Relaxed structures from a DFT study of the C54 TiSi2(001) / 6.8 B atoms per nm² / C54 TiSi2(001) junction

They can include metastable forms and reference structures, such as a clean host or a free molecule. Learned potentials proposed many of the starting structures, and made any amorphous part.

The stack (4 B, 60 Si and 30 Ti atoms), relaxed in r2SCAN under constraints:
94
Lattice="8.2279 0 0 -4.1139 7.1682 0 0 0 35" pbc="T T F"
Ti 2.057 1.195 6.5
Si 4.834 1.195 6.5
Si 7.508 1.195 6.5
Ti -2.057 3.584 6.5
Si 0.72 3.584 6.5
Si 3.394 3.584 6.5
Si -3.394 5.973 6.5
Si -0.72 5.973 6.5
Ti 2.057 5.973 6.5
Ti 0 0 8.63
Si 2.777 0 8.63
Si 5.451 0 8.63
Si -1.337 2.389 8.63
Si 1.337 2.389 8.63
Ti 4.114 2.389 8.63
Ti 0 4.779 8.63
Si 2.777 4.779 8.63
Si 5.451 4.779 8.63
Si 0.741 1.183 10.765
Si 3.385 1.2 10.771
Ti 6.176 1.195 10.79
Si -0.732 3.595 10.766
Ti 2.061 3.581 10.795
Si 4.851 3.576 10.768
Ti -2.051 5.972 10.791
Si 0.742 5.963 10.769
Si 3.385 5.977 10.766
Si 1.315 0.026 12.932
Ti 0.011 2.391 12.863
Si 2.816 2.364 12.94
Si 5.43 2.414 12.931
Si -1.305 4.76 12.933
Si 1.308 4.796 12.932
Ti 4.12 4.775 12.878
Si 2.806 7.131 12.917
Ti 0.005 7.166 12.88
Si 7.369 1.401 14.949
Si 4.891 1.037 15.036
Si 0.823 3.417 15.032
Si 3.328 3.721 15.042
Si -3.274 5.836 15.005
Si -0.768 6.115 15.049
Ti 2.104 1.196 15.215
Ti -2.042 3.615 15.229
Ti 2.022 5.95 15.215
B 4.141 2.384 16.335
B -0.017 4.723 16.309
Si 8.005 0.024 16.611
Ti 4.144 4.756 17.537
B 2.351 6.377 17.543
Ti 0.15 7.151 17.497
Ti 0.017 2.423 17.561
Si 2.642 2.411 17.712
Si 5.667 2.517 17.668
Si 1.51 4.607 17.698
Si -1.462 4.812 17.719
Si -2.397 7.13 17.785
B 6.48 0.732 18.321
Si 4.877 1.191 19.83
Si 0.781 3.607 19.839
Si 3.44 3.608 19.814
Si -3.303 5.986 19.844
Si -0.636 5.993 19.813
Ti 2.144 6.027 19.784
Ti 2.164 1.23 19.891
Si -0.537 1.269 19.888
Ti -1.988 3.636 19.892
Ti 0.086 0.025 21.99
Si 2.89 0.007 21.985
Si 5.535 0.015 21.962
Si -1.262 2.4 21.98
Si 1.412 2.427 21.997
Ti 4.201 2.418 21.96
Si -2.716 4.825 21.986
Ti 0.07 4.803 21.981
Si 2.867 4.812 21.96
Si 0.807 1.219 24.125
Si 3.481 1.219 24.125
Ti 6.258 1.219 24.125
Si -0.633 3.608 24.125
Ti 2.144 3.608 24.125
Si 4.921 3.608 24.125
Ti -1.97 5.998 24.125
Si 0.807 5.998 24.125
Si 3.481 5.998 24.125
Si 1.424 0.024 26.256
Ti 4.201 0.024 26.256
Si 6.978 0.024 26.256
Ti 0.087 2.414 26.256
Si 2.864 2.414 26.256
Si 5.538 2.414 26.256
Si -1.25 4.803 26.256
Si 1.424 4.803 26.256
Ti 4.201 4.803 26.256

The stack (4 B, 60 Si and 30 Ti atoms), relaxed in r2SCAN under constraints:
94
Lattice="8.2279 0 0 -4.1139 7.1682 0 0 0 35" pbc="T T F"
Ti 2.057 1.195 6.5
Si 4.834 1.195 6.5
Si 7.508 1.195 6.5
Ti -2.057 3.584 6.5
Si 0.72 3.584 6.5
Si 3.394 3.584 6.5
Si -3.394 5.973 6.5
Si -0.72 5.973 6.5
Ti 2.057 5.973 6.5
Ti 0 0 8.63
Si 2.777 0 8.63
Si 5.451 0 8.63
Si -1.337 2.389 8.63
Si 1.337 2.389 8.63
Ti 4.114 2.389 8.63
Ti 0 4.779 8.63
Si 2.777 4.779 8.63
Si 5.451 4.779 8.63
Si 0.733 1.185 10.768
Si 3.378 1.2 10.77
Ti 6.171 1.196 10.788
Si -0.723 3.586 10.77
Ti 2.057 3.579 10.789
Si 4.847 3.576 10.767
Ti -2.054 5.967 10.785
Si 0.738 5.966 10.77
Si 3.376 5.984 10.773
Si 1.321 0.006 12.919
Ti 4.114 0.001 12.877
Ti -0.009 2.368 12.885
Si 2.819 2.364 12.927
Si 5.454 2.422 12.934
Si -1.361 4.737 12.931
Si 1.29 4.784 12.914
Ti 4.119 4.777 12.877
Si 2.817 7.163 12.929
Si 4.985 1.083 14.995
Si 0.86 3.367 15.003
Si 3.349 3.743 15.031
Si -0.72 6.015 14.955
Si 4.579 6.079 15.001
Ti 2.095 1.13 15.184
Si -0.672 1.206 15.174
Ti -2.042 3.615 15.213
Ti 2.002 5.961 15.171
B 4.21 2.418 16.294
B 0.08 4.671 16.274
B -2.223 6.073 16.417
Ti 4.085 0.022 17.531
Si 6.846 0.114 17.533
Si 2.608 2.123 17.488
Ti 0.011 2.481 17.513
Ti 4.15 4.802 17.538
Si 1.565 5.152 17.514
Si 1.116 0.17 17.742
Si 5.648 2.357 17.722
Si -1.379 4.745 17.755
B 2.076 3.618 18.66
Si 4.845 1.214 19.81
Si 7.452 1.215 19.835
Ti 2.073 1.266 19.844
Si -3.352 6.01 19.836
Si -0.698 6.036 19.813
Ti 2.081 5.991 19.836
Ti -2.052 3.613 19.866
Si 0.555 3.498 19.978
Si 3.588 3.73 19.977
Ti 0.011 0.031 21.988
Si 2.799 0.034 21.98
Si 5.448 0.03 21.98
Si -1.308 2.402 21.997
Si 1.363 2.422 22.013
Ti 4.126 2.407 21.997
Ti 0.003 4.824 21.991
Si 2.765 4.809 22.008
Si 5.448 4.822 22.002
Si 0.73 1.223 24.142
Si 3.404 1.223 24.142
Ti 6.181 1.223 24.142
Si -0.71 3.612 24.142
Ti 2.067 3.612 24.142
Si 4.844 3.612 24.142
Ti -2.047 6.002 24.142
Si 0.73 6.002 24.142
Si 3.404 6.002 24.142
Si 1.347 0.028 26.273
Ti 4.124 0.028 26.273
Si 6.901 0.028 26.273
Ti 0.01 2.418 26.273
Si 2.787 2.418 26.273
Si 5.461 2.418 26.273
Si -1.327 4.807 26.273
Si 1.347 4.807 26.273
Ti 4.124 4.807 26.273

The stack (4 B, 60 Si and 30 Ti atoms), relaxed in r2SCAN under constraints:
94
Lattice="8.2279 0 0 -4.1139 7.1682 0 0 0 35" pbc="T T F"
Ti 2.057 1.195 6.5
Si 4.834 1.195 6.5
Si 7.508 1.195 6.5
Ti -2.057 3.584 6.5
Si 0.72 3.584 6.5
Si 3.394 3.584 6.5
Si -3.394 5.973 6.5
Si -0.72 5.973 6.5
Ti 2.057 5.973 6.5
Ti 0 0 8.63
Si 2.777 0 8.63
Si 5.451 0 8.63
Si -1.337 2.389 8.63
Si 1.337 2.389 8.63
Ti 4.114 2.389 8.63
Ti 0 4.779 8.63
Si 2.777 4.779 8.63
Si 5.451 4.779 8.63
Si 4.831 3.618 10.714
Si 3.4 5.928 10.71
Si 0.731 1.193 10.785
Si 3.398 1.184 10.796
Ti 6.174 1.192 10.791
Si -0.736 3.601 10.829
Ti 2.037 3.597 10.787
Ti -2.028 5.952 10.785
Si 0.738 5.96 10.834
Si 2.912 2.475 12.834
Si 5.458 2.652 12.813
Si 2.775 6.897 12.802
Si -2.899 7.077 12.819
Ti 4.146 0.063 13.022
Ti -0.055 2.312 12.989
Si -1.359 4.736 13.015
Si 1.352 4.792 13
Ti 4.124 4.77 12.967
B 6.15 1.17 13.979
B 2.123 1.147 14.127
Si 2.834 4.949 15.136
Ti 8.173 0.063 15.302
Ti 4.143 2.331 15.305
Si 1.085 2.387 15.299
Si -1.386 2.673 15.282
Si -2.756 4.806 15.293
Ti 0.017 4.755 15.304
Si 1.282 6.915 15.326
Si -1.349 6.962 15.49
B 2.076 3.641 16.479
B 6.178 1.193 16.55
Ti 4.15 0.049 17.633
Ti -0.037 2.376 17.625
Ti 4.079 4.752 17.593
Si -1.436 4.854 17.605
Si -2.71 7.11 17.599
Si 2.856 2.299 17.75
Si 5.327 2.488 17.801
Si 1.139 4.861 17.789
Si 2.976 7.081 17.796
Ti 2.039 1.176 19.818
Si 4.848 1.18 19.849
Si 7.5 1.21 19.836
Ti -2.045 3.603 19.834
Si 0.716 3.564 19.825
Si 3.375 3.593 19.822
Si -3.371 5.97 19.799
Si -0.758 5.969 19.804
Ti 2.054 5.968 19.842
Ti -0.008 4.772 21.949
Si -1.336 2.389 21.966
Si 1.323 2.379 21.96
Ti 4.105 2.387 21.952
Si 2.784 4.771 21.963
Si 5.426 4.778 21.958
Si -1.329 7.161 21.955
Si 1.32 7.159 21.969
Ti 4.109 7.162 21.951
Si 0.717 1.185 24.102
Si 3.391 1.185 24.102
Ti 6.168 1.185 24.102
Si -0.723 3.574 24.102
Ti 2.054 3.574 24.102
Si 4.831 3.574 24.102
Ti -2.06 5.964 24.102
Si 0.717 5.964 24.102
Si 3.391 5.964 24.102
Ti -0.003 2.38 26.233
Si 2.774 2.38 26.233
Si 5.448 2.38 26.233
Si -1.34 4.769 26.233
Si 1.334 4.769 26.233
Ti 4.111 4.769 26.233
Si -2.78 7.158 26.233
Ti -0.003 7.158 26.233
Si 2.774 7.158 26.233

The stack (4 B, 58 Si and 29 Ti atoms), relaxed in r2SCAN under constraints:
91
Lattice="8.2279 0 0 -4.1139 7.1682 0 0 0 35" pbc="T T F"
Ti 2.057 1.195 6.5
Si 4.834 1.195 6.5
Si 7.508 1.195 6.5
Ti -2.057 3.584 6.5
Si 0.72 3.584 6.5
Si 3.394 3.584 6.5
Si -3.394 5.973 6.5
Si -0.72 5.973 6.5
Ti 2.057 5.973 6.5
Ti 0 0 8.63
Si 2.777 0 8.63
Si 5.451 0 8.63
Si -1.337 2.389 8.63
Si 1.337 2.389 8.63
Ti 4.114 2.389 8.63
Ti 0 4.779 8.63
Si 2.777 4.779 8.63
Si 5.451 4.779 8.63
Si 0.728 1.204 10.774
Si 3.389 1.184 10.774
Ti 6.172 1.194 10.767
Si -0.735 3.581 10.774
Ti 2.06 3.576 10.768
Si 4.855 3.584 10.779
Ti -2.057 5.98 10.768
Si 0.738 5.974 10.773
Si 3.376 5.971 10.779
Si 1.358 0.03 12.911
Si 6.938 0.03 12.908
Ti -0.005 2.401 12.914
Si 2.759 2.356 12.911
Si 5.407 2.356 12.908
Si -1.329 4.793 12.893
Si 1.332 4.761 12.894
Ti 4.115 4.777 12.925
Ti 0.007 7.153 12.913
Si 4.954 1.099 15.046
Si 7.394 1.284 15.047
Si 3.271 3.607 14.96
Ti 6.153 3.571 15.022
Si -3.265 5.944 14.96
Ti 2.081 5.981 15.023
Si 0.652 3.638 15.065
Si -0.645 5.914 15.065
Ti 2.06 1.191 15.172
B 0.173 0.162 16.413
B 3.947 2.218 16.413
Ti 2.067 3.513 17.196
Si -0.693 3.564 17.166
Ti -2.06 6.034 17.196
Si 0.699 5.983 17.166
Si 4.88 3.828 17.26
Si 3.353 5.721 17.261
B 1.201 1.153 17.408
B 2.92 1.225 17.408
Ti 0.044 0.002 19.2
Si 2.873 0.088 19.225
Si 5.547 0.055 19.225
Si 1.252 2.287 19.226
Si 6.806 2.32 19.226
Ti 4.081 2.373 19.199
Si 2.749 4.746 19.345
Si -2.737 4.796 19.344
Ti 0.006 4.772 19.273
Ti 2.063 1.187 21.393
Si 4.867 1.184 21.38
Si 7.487 1.19 21.381
Si 3.408 3.546 21.405
Ti -2.03 3.564 21.416
Si 0.739 3.563 21.4
Si -3.395 5.996 21.405
Si -0.727 5.979 21.4
Ti 2.041 5.978 21.416
Ti 0.008 2.38 23.545
Si 2.785 2.38 23.545
Si 5.459 2.38 23.545
Si -1.329 4.769 23.545
Si 1.345 4.769 23.545
Ti 4.122 4.769 23.545
Si -2.769 7.159 23.545
Ti 0.008 7.159 23.545
Si 2.785 7.159 23.545
Si 0.728 1.185 25.675
Si 3.402 1.185 25.675
Ti 6.179 1.185 25.675
Si -0.712 3.575 25.675
Ti 2.065 3.575 25.675
Si 4.842 3.575 25.675
Ti -2.049 5.964 25.675
Si 0.728 5.964 25.675
Si 3.402 5.964 25.675

One of the parted halves (2 B, 30 Si and 15 Ti atoms), relaxed in r2SCAN with the first 18 atoms held:
47
Lattice="8.2279 0 0 -4.1139 7.1682 0 0 0 35" pbc="T T F"
Ti 2.057 1.195 6.5
Si 4.834 1.195 6.5
Si 7.508 1.195 6.5
Ti -2.057 3.584 6.5
Si 0.72 3.584 6.5
Si 3.394 3.584 6.5
Si -3.394 5.973 6.5
Si -0.72 5.973 6.5
Ti 2.057 5.973 6.5
Ti 0 0 8.63
Si 2.777 0 8.63
Si 5.451 0 8.63
Si -1.337 2.389 8.63
Si 1.337 2.389 8.63
Ti 4.114 2.389 8.63
Ti 0 4.779 8.63
Si 2.777 4.779 8.63
Si 5.451 4.779 8.63
Si 0.712 1.21 10.777
Si 3.401 1.18 10.778
Ti 6.17 1.195 10.763
Si -0.727 3.592 10.784
Ti 2.049 3.582 10.758
Si 4.83 3.602 10.796
Ti -2.05 5.976 10.757
Si 0.726 5.966 10.784
Si 3.398 5.956 10.796
Si 1.341 0.01 12.87
Si 6.901 0.035 12.9
Ti -0.003 2.427 12.936
Si 2.772 2.381 12.871
Si 5.44 2.355 12.9
Si -1.46 4.732 12.854
Si 1.459 4.828 12.853
Ti 0.003 7.133 12.935
Ti 4.114 4.779 13.036
B 0 4.78 14.327
Si 7.456 1.139 15.048
Ti 2.057 1.195 14.95
Si 4.888 1.248 15.046
Ti 6.088 3.614 15.025
Ti 2.142 5.941 15.025
Si 3.301 3.251 15.139
Si -3.294 6.302 15.135
Si 0.433 3.108 15.548
Si -0.435 6.447 15.547
B 4.114 4.779 15.745

One of the parted halves (2 B, 30 Si and 15 Ti atoms), relaxed in r2SCAN with the first 18 atoms held:
47
Lattice="8.2279 0 0 -4.1139 7.1682 0 0 0 35" pbc="T T F"
Ti 2.057 1.195 6.5
Si 4.834 1.195 6.5
Si 7.508 1.195 6.5
Ti -2.057 3.584 6.5
Si 0.72 3.584 6.5
Si 3.394 3.584 6.5
Si -3.394 5.973 6.5
Si -0.72 5.973 6.5
Ti 2.057 5.973 6.5
Ti 0 0 8.63
Si 2.777 0 8.63
Si 5.451 0 8.63
Si -1.337 2.389 8.63
Si 1.337 2.389 8.63
Ti 4.114 2.389 8.63
Ti 0 4.779 8.63
Si 2.777 4.779 8.63
Si 5.451 4.779 8.63
Ti -2.057 5.974 10.744
Si 0.716 1.192 10.79
Si 3.4 1.18 10.788
Ti 6.181 1.202 10.766
Si -0.715 3.587 10.79
Ti 2.047 3.577 10.766
Si 4.829 3.598 10.788
Si 0.715 5.974 10.786
Si 3.399 5.972 10.786
Si 1.432 0.023 12.841
Si -1.43 4.757 12.841
Ti 0 2.388 12.937
Si 2.788 2.397 12.897
Si 5.442 2.383 12.897
Si 1.446 4.801 12.858
Si 2.669 7.147 12.857
Ti 4.126 4.821 12.986
Ti -0.011 7.126 12.986
B -0.03 4.983 14.334
B 4.145 6.969 14.333
Ti 1.983 1.19 14.969
Ti -1.98 3.591 14.968
Si 4.989 1.289 15.057
Si 3.245 3.49 15.058
Ti 2.058 5.974 15.051
Si -0.685 1.42 15.388
Si 0.691 3.362 15.382
Si 4.515 5.365 15.715
Si -0.398 6.586 15.716

One of the parted halves (2 B, 30 Si and 15 Ti atoms), relaxed in r2SCAN with the first 18 atoms held:
47
Lattice="8.2279 0 0 -4.1139 7.1682 0 0 0 35" pbc="T T F"
Si 0.713 1.2 24.137
Si 3.387 1.2 24.137
Ti 6.164 1.2 24.137
Si -0.727 3.59 24.137
Ti 2.05 3.59 24.137
Si 4.827 3.59 24.137
Ti -2.064 5.979 24.137
Si 0.713 5.979 24.137
Si 3.387 5.979 24.137
Si 1.33 0.006 26.267
Ti 4.107 0.006 26.267
Si 6.884 0.006 26.267
Ti -0.007 2.395 26.267
Si 2.77 2.395 26.267
Si 5.444 2.395 26.267
Si -1.344 4.785 26.267
Si 1.33 4.785 26.267
Ti 4.107 4.785 26.267
Si 2.448 1.776 17.044
Si 5.762 2.998 17.056
Si 1.35 4.998 17.399
Si 2.729 6.938 17.367
Ti -0.005 2.399 17.717
Si -1.2 4.877 17.712
Si -2.939 7.078 17.711
Ti 4.182 0.01 17.8
Ti 4.032 4.777 17.799
B 6.139 1.389 18.435
B 2.088 3.378 18.43
Ti 2.064 1.244 19.779
Ti 6.154 3.548 19.783
Ti 2.052 5.984 19.83
Si -0.614 1.224 19.91
Si 4.734 1.177 19.926
Si 0.609 3.571 19.909
Si 3.481 3.612 19.926
Si -3.391 5.987 19.87
Si -0.737 5.972 19.871
Si 2.765 0.02 21.979
Si 5.449 0.009 21.978
Si -1.348 2.396 21.981
Si 1.336 2.394 21.981
Ti 4.108 2.395 22.023
Ti 0.003 4.792 22.001
Si 2.766 4.783 21.977
Si 5.45 4.77 21.98
Ti 4.097 7.167 22.002

One of the parted halves (2 B, 31 Si and 15 Ti atoms), relaxed in r2SCAN with the first 18 atoms held:
48
Lattice="8.2279 0 0 -4.1139 7.1682 0 0 0 35" pbc="T T F"
Ti 2.057 1.195 6.5
Si 4.834 1.195 6.5
Si 7.508 1.195 6.5
Ti -2.057 3.584 6.5
Si 0.72 3.584 6.5
Si 3.394 3.584 6.5
Si -3.394 5.973 6.5
Si -0.72 5.973 6.5
Ti 2.057 5.973 6.5
Ti 0 0 8.63
Si 2.777 0 8.63
Si 5.451 0 8.63
Si -1.337 2.389 8.63
Si 1.337 2.389 8.63
Ti 4.114 2.389 8.63
Ti 0 4.779 8.63
Si 2.777 4.779 8.63
Si 5.451 4.779 8.63
Si 0.716 1.221 10.77
Si 3.394 1.186 10.795
Ti 6.173 1.189 10.764
Si -0.712 3.58 10.77
Ti 2.056 3.577 10.76
Si 4.828 3.593 10.792
Ti -2.055 5.984 10.762
Si 0.721 5.964 10.785
Si 3.397 5.967 10.788
Si -1.433 4.72 12.815
Si 1.483 4.822 12.843
Si 6.912 0.029 12.914
Si 1.292 0.061 12.879
Ti -0.004 2.422 12.949
Si 2.75 2.396 12.922
Si 5.423 2.353 12.877
Ti -0.016 7.119 12.946
Ti 4.134 4.798 12.998
B 0.026 4.764 14.272
Si -2.614 6.008 14.946
Si 4.813 1.3 15.013
Ti 6.115 3.582 14.999
Ti 2.081 5.993 15.016
Ti 2.012 1.215 15.067
Si 7.307 1.207 15.094
Si 3.343 3.358 15.161
Si 0.42 3.155 15.546
B 4.107 5.022 15.674
Si -0.368 6.383 15.658
Si 4.182 6.875 16.647

One of the parted halves (2 B, 29 Si and 15 Ti atoms), relaxed in r2SCAN with the first 18 atoms held:
46
Lattice="8.2279 0 0 -4.1139 7.1682 0 0 0 35" pbc="T T F"
Si 0.713 1.2 24.137
Si 3.387 1.2 24.137
Ti 6.164 1.2 24.137
Si -0.727 3.59 24.137
Ti 2.05 3.59 24.137
Si 4.827 3.59 24.137
Ti -2.064 5.979 24.137
Si 0.713 5.979 24.137
Si 3.387 5.979 24.137
Si 1.33 0.006 26.267
Ti 4.107 0.006 26.267
Si 6.884 0.006 26.267
Ti -0.007 2.395 26.267
Si 2.77 2.395 26.267
Si 5.444 2.395 26.267
Si -1.344 4.785 26.267
Si 1.33 4.785 26.267
Ti 4.107 4.785 26.267
Si 2.521 1.809 17.149
Si 5.63 2.864 17.232
Si 1.272 4.9 17.37
Ti -0.009 2.377 17.74
Si -1.209 4.83 17.74
Si -2.828 7 17.671
Ti 3.972 4.795 17.764
Ti 0.101 7.164 17.797
B 6.133 1.394 18.542
B 2.066 3.36 18.486
Ti 2.067 1.244 19.788
Ti 6.148 3.552 19.817
Si -3.437 6.003 19.839
Ti 2.049 6.007 19.779
Si -0.61 1.179 19.888
Si 4.72 1.188 19.939
Si 0.588 3.534 19.944
Si 3.484 3.623 19.929
Si -0.724 5.954 19.876
Si 2.771 0.012 21.973
Ti 8.213 0.001 22.007
Si -1.343 2.38 21.981
Si 1.344 2.384 21.991
Ti 4.104 2.401 22.027
Ti -0.002 4.791 22.009
Si 2.748 4.796 21.96
Si 5.436 4.79 21.98
Si 1.342 7.167 21.968

One of the parted halves (3 B, 30 Si and 15 Ti atoms), relaxed in r2SCAN with the first 18 atoms held:
48
Lattice="8.2279 0 0 -4.1139 7.1682 0 0 0 35" pbc="T T F"
Ti 2.057 1.195 6.5
Si 4.834 1.195 6.5
Si 7.508 1.195 6.5
Ti -2.057 3.584 6.5
Si 0.72 3.584 6.5
Si 3.394 3.584 6.5
Si -3.394 5.973 6.5
Si -0.72 5.973 6.5
Ti 2.057 5.973 6.5
Ti 0 0 8.63
Si 2.777 0 8.63
Si 5.451 0 8.63
Si -1.337 2.389 8.63
Si 1.337 2.389 8.63
Ti 4.114 2.389 8.63
Ti 0 4.779 8.63
Si 2.777 4.779 8.63
Si 5.451 4.779 8.63
Si 0.719 1.211 10.766
Si 3.396 1.183 10.803
Ti 6.172 1.193 10.76
Si -0.715 3.579 10.767
Ti 2.056 3.579 10.755
Si 4.827 3.608 10.795
Ti -2.052 5.976 10.754
Si 0.717 5.975 10.793
Si 3.389 5.967 10.793
Si -1.425 4.722 12.83
Si 1.458 4.813 12.842
Si 1.317 0.031 12.855
Si 6.886 0.05 12.908
Ti 0.001 2.407 12.936
Si 2.761 2.406 12.913
Si 5.416 2.358 12.868
Ti 4.126 4.821 13.031
Ti -0.031 7.104 12.982
B 0.007 4.804 14.326
Ti 1.988 1.191 14.996
Si 4.798 1.349 15.023
Ti 6.125 3.533 14.986
Si -2.353 5.93 15.033
Ti 2.086 5.96 14.993
Si 7.36 1.211 15.077
Si 3.275 3.424 15.154
Si 0.505 3.189 15.507
B 4.164 5.075 15.642
B 4.157 6.715 15.659
Si -0.242 6.52 15.839

One of the parted halves (1 B, 30 Si and 15 Ti atoms), relaxed in r2SCAN with the first 18 atoms held:
46
Lattice="8.2279 0 0 -4.1139 7.1682 0 0 0 35" pbc="T T F"
Si 0.713 1.2 24.137
Si 3.387 1.2 24.137
Ti 6.164 1.2 24.137
Si -0.727 3.59 24.137
Ti 2.05 3.59 24.137
Si 4.827 3.59 24.137
Ti -2.064 5.979 24.137
Si 0.713 5.979 24.137
Si 3.387 5.979 24.137
Si 1.33 0.006 26.267
Ti 4.107 0.006 26.267
Si 6.884 0.006 26.267
Ti -0.007 2.395 26.267
Si 2.77 2.395 26.267
Si 5.444 2.395 26.267
Si -1.344 4.785 26.267
Si 1.33 4.785 26.267
Ti 4.107 4.785 26.267
Si 2.466 1.922 17.195
Si 1.642 5.259 17.191
Ti 4.112 0.005 17.721
Si 6.907 0.136 17.732
Si 5.261 2.341 17.722
Si -1.159 4.836 17.72
Si -2.794 7.04 17.732
Ti -0.014 2.39 17.754
Ti 4.124 4.788 17.756
B 2.053 3.591 18.469
Ti 2.053 1.237 19.807
Si 4.832 1.188 19.848
Ti 6.165 3.59 19.81
Ti 2.051 5.943 19.807
Si -0.729 5.991 19.847
Si 7.502 1.176 19.885
Si 0.598 3.558 19.927
Si 3.505 3.623 19.927
Si -3.398 6.006 19.886
Si 2.777 0.023 21.977
Ti 8.223 0.005 22.011
Si -1.343 2.395 21.992
Si 1.338 2.395 21.984
Ti 4.108 2.383 22.002
Ti -0.007 4.797 22.003
Si 2.764 4.785 21.984
Si 5.444 4.784 21.993
Si 1.324 7.156 21.977
